Relaxed structures from a DFT study of H at the Σ5 (310)[001] symmetric tilt grain boundary in fcc Rh

They can include metastable forms and reference structures, such as a clean host or a free molecule. Learned potentials proposed many of the starting structures, and made any amorphous part.

A slab (HRh152), relaxed in r2SCAN with the first 24 atoms held:
153
Lattice="7.6012 6.0093 0 -7.6012 6.0093 0 0 0 35.29" pbc="T T F"
Rh -1.902 2.07 15.888
Rh 1.899 2.069 15.888
Rh -1.902 8.079 15.888
Rh 1.899 8.079 15.888
Rh -3.802 3.863 16.633
Rh -0.002 3.863 16.633
Rh 3.799 3.863 16.633
Rh -0.002 9.872 16.633
Rh -5.702 5.768 17.058
Rh -1.902 5.768 17.058
Rh 1.899 5.768 17.058
Rh 5.699 5.768 17.058
Rh -1.902 2.848 18.229
Rh 1.899 2.848 18.229
Rh -1.902 8.857 18.229
Rh 1.899 8.857 18.229
Rh -0.002 0.94 18.611
Rh -3.802 6.949 18.611
Rh -0.002 6.949 18.611
Rh 3.799 6.949 18.611
Rh -5.702 5.164 19.42
Rh -1.902 5.164 19.42
Rh 1.899 5.164 19.42
Rh 5.699 5.164 19.42
H 4.68 4.458 5.637
Rh -1.906 3.295 6.495
Rh 1.87 3.277 6.493
Rh -1.916 9.293 6.486
Rh 1.899 9.296 6.492
Rh -3.807 5.055 7.044
Rh -0.012 5.058 7.045
Rh 3.788 5.063 7.015
Rh 0.007 11.065 7.046
Rh -5.705 6.865 7.574
Rh -1.905 6.866 7.574
Rh 1.888 6.871 7.577
Rh 5.704 6.88 7.579
Rh -0.003 2.653 8.122
Rh -3.814 8.663 8.121
Rh 0 8.658 8.11
Rh 3.793 8.658 8.121
Rh -1.906 10.501 8.748
Rh -1.909 4.488 8.764
Rh 1.887 4.491 8.758
Rh 1.893 10.498 8.759
Rh -0.004 0.302 9.369
Rh -3.804 6.312 9.364
Rh -0.006 6.313 9.365
Rh 3.796 6.304 9.355
Rh -1.907 2.073 9.945
Rh 1.897 2.076 9.948
Rh -1.904 8.087 9.943
Rh 1.907 8.081 9.956
Rh -3.805 3.881 10.557
Rh -0.01 3.88 10.563
Rh 3.795 3.882 10.552
Rh -0.006 9.889 10.551
Rh -5.704 5.673 11.14
Rh -1.905 5.675 11.141
Rh 1.897 5.671 11.139
Rh 5.695 5.672 11.136
Rh -0.005 1.469 11.763
Rh -3.804 7.481 11.762
Rh -0.003 7.481 11.761
Rh 3.794 7.482 11.77
Rh -1.9 3.264 12.36
Rh 1.898 3.263 12.361
Rh -1.904 9.272 12.36
Rh 1.894 9.274 12.361
Rh -0.006 11.077 12.949
Rh -3.804 5.067 12.95
Rh -0.003 5.069 12.952
Rh 3.798 5.066 12.95
Rh -5.704 6.867 13.543
Rh -1.904 6.868 13.543
Rh 1.895 6.868 13.543
Rh 5.695 6.867 13.542
Rh -0.003 2.661 14.161
Rh -3.803 8.671 14.162
Rh -0.004 8.671 14.162
Rh 3.799 8.672 14.161
Rh -1.901 4.474 14.78
Rh 1.898 4.473 14.779
Rh -1.902 10.483 14.778
Rh 1.898 10.483 14.779
Rh -0.001 0.261 15.372
Rh -3.802 6.27 15.371
Rh -0.001 6.271 15.373
Rh 3.799 6.271 15.371
Rh -3.802 3.354 19.917
Rh -0.001 3.355 19.916
Rh 3.8 3.355 19.917
Rh -0.001 9.364 19.916
Rh -1.902 1.558 20.497
Rh 1.899 1.558 20.497
Rh -1.902 7.567 20.497
Rh 1.899 7.567 20.497
Rh -3.803 5.757 21.127
Rh -0.003 5.757 21.127
Rh 3.798 5.757 21.127
Rh -0.003 11.766 21.127
Rh -1.904 3.951 21.748
Rh 1.897 3.951 21.747
Rh -1.904 9.96 21.748
Rh 1.897 9.96 21.748
Rh -0.003 2.149 22.333
Rh -3.803 8.159 22.333
Rh -0.003 8.159 22.333
Rh 3.798 8.159 22.333
Rh -5.703 6.358 22.925
Rh -1.903 6.358 22.925
Rh 1.898 6.358 22.925
Rh 5.699 6.358 22.925
Rh -3.804 4.564 23.526
Rh -0.003 4.564 23.526
Rh 3.797 4.564 23.526
Rh -0.003 10.573 23.526
Rh -1.903 2.756 24.146
Rh 1.897 2.756 24.146
Rh -1.903 8.766 24.146
Rh 1.897 8.766 24.146
Rh -0.004 0.965 24.731
Rh -3.805 6.974 24.731
Rh -0.004 6.974 24.731
Rh 3.797 6.974 24.731
Rh -5.705 5.169 25.34
Rh -1.904 5.169 25.34
Rh 1.897 5.169 25.34
Rh 5.697 5.169 25.34
Rh -3.805 3.394 25.922
Rh -0.004 3.394 25.922
Rh 3.797 3.394 25.922
Rh -0.004 9.403 25.922
Rh -1.905 1.576 26.529
Rh 1.895 1.576 26.529
Rh -1.905 7.585 26.529
Rh 1.895 7.585 26.529
Rh -3.806 5.744 27.168
Rh -0.006 5.744 27.168
Rh 3.795 5.744 27.168
Rh -0.005 11.753 27.168
Rh -1.905 3.952 27.713
Rh 1.896 3.953 27.713
Rh -1.905 9.962 27.713
Rh 1.896 9.962 27.713
Rh -0.005 2.14 28.244
Rh -3.806 8.149 28.244
Rh -0.005 8.149 28.244
Rh 3.796 8.149 28.244
Rh -5.706 6.383 28.793
Rh -1.905 6.383 28.793
Rh 1.895 6.383 28.793
Rh 5.696 6.383 28.793
